Relaxed structures: InAs0.875Sb0.125/In0.375Al0.625As0.8125Sb0.1875 on GaSb(001)

Each layer is strained to the substrate's lattice, and an alloy is one quasirandom cell.

A superlattice of the two layers (Al15As41In33Sb7), relaxed in r2SCAN:
96
Lattice="8.6394 0 0 0 8.6394 0 0 0 35.5983" pbc="T T T"
In 0.085 4.282 0.647
In 0.003 0.043 0.75
In 4.323 0.142 0.825
In 4.219 4.154 0.767
As 2.145 0.04 2.319
As 6.499 0.045 2.325
As 2.122 4.285 2.328
Sb 6.503 4.289 2.318
In 2.161 6.488 3.825
In 2.142 2.157 3.89
In 6.475 6.572 3.904
In 6.496 2.081 3.975
As 0.021 2.148 5.442
As 4.3 2.15 5.434
As 0.017 6.496 5.401
As 4.3 6.496 5.408
In 0.012 0.005 6.943
In 0.001 4.318 6.924
In 4.321 4.328 6.946
In 4.308 8.637 6.963
As 2.145 0.02 8.462
As 6.495 0.018 8.465
As 2.146 4.304 8.468
As 6.496 4.304 8.469
In 2.077 6.496 9.935
In 2.153 2.144 10.022
In 6.487 2.158 10.041
In 6.573 6.483 9.958
As 0.015 2.142 11.579
As 4.305 2.122 11.563
As 0.021 6.506 11.563
Sb 4.311 6.509 11.557
In 4.221 4.231 13.111
In 0.084 4.331 13.061
In 4.32 0.078 13.241
In 0.008 8.638 13.154
As 2.143 0.001 14.737
As 2.15 4.328 14.704
Sb 6.476 4.332 14.696
As 6.503 8.637 14.734
In 2.163 2.176 16.23
In 6.474 2.091 16.307
In 2.183 6.474 16.279
In 6.453 6.558 16.359
As 0.016 2.243 17.745
As 4.302 2.144 17.815
As 0.016 6.408 17.833
As 4.299 6.51 17.914
Al 4.327 4.285 19.128
Al 8.633 4.275 19.123
In 0.026 0.053 19.213
Al 4.301 0.052 19.195
As 2.157 4.202 20.404
As 6.483 4.215 20.444
As 2.277 0.12 20.618
As 6.371 0.125 20.579
Al 2.197 2.231 21.937
In 2.127 6.415 21.868
In 6.517 6.456 21.902
Al 6.444 2.208 21.951
As 0.015 2.194 23.19
As 4.304 2.308 23.358
As 0.02 6.466 23.408
Sb 4.304 6.375 23.555
In 0.085 0.077 24.786
In 4.222 0.153 24.919
In 0.01 4.255 24.866
Al 4.309 4.185 25.001
As 2.23 4.266 26.378
As 6.409 4.256 26.36
As 2.11 0.036 26.493
Sb 6.518 0.022 26.478
Al 2.095 6.432 27.698
Al 2.162 2.191 27.779
Al 6.553 6.314 27.763
Al 6.47 2.285 27.85
As 0.013 2.302 29.043
As 0.019 6.329 29.105
As 4.304 2.187 29.151
Sb 4.309 6.458 29.222
In 8.624 0.047 30.437
Al 0.027 4.256 30.531
Al 4.328 0.145 30.582
Al 4.298 4.181 30.633
As 2.216 0.136 31.888
As 6.419 0.127 31.934
As 2.128 4.181 31.91
As 6.514 4.178 31.87
In 2.103 6.495 33.243
Al 2.143 2.14 33.35
In 6.544 6.455 33.274
Al 6.498 2.168 33.363
As 0.013 2.131 34.687
As 4.306 2.139 34.667
As 0.019 6.509 34.827
Sb 4.307 6.477 34.888
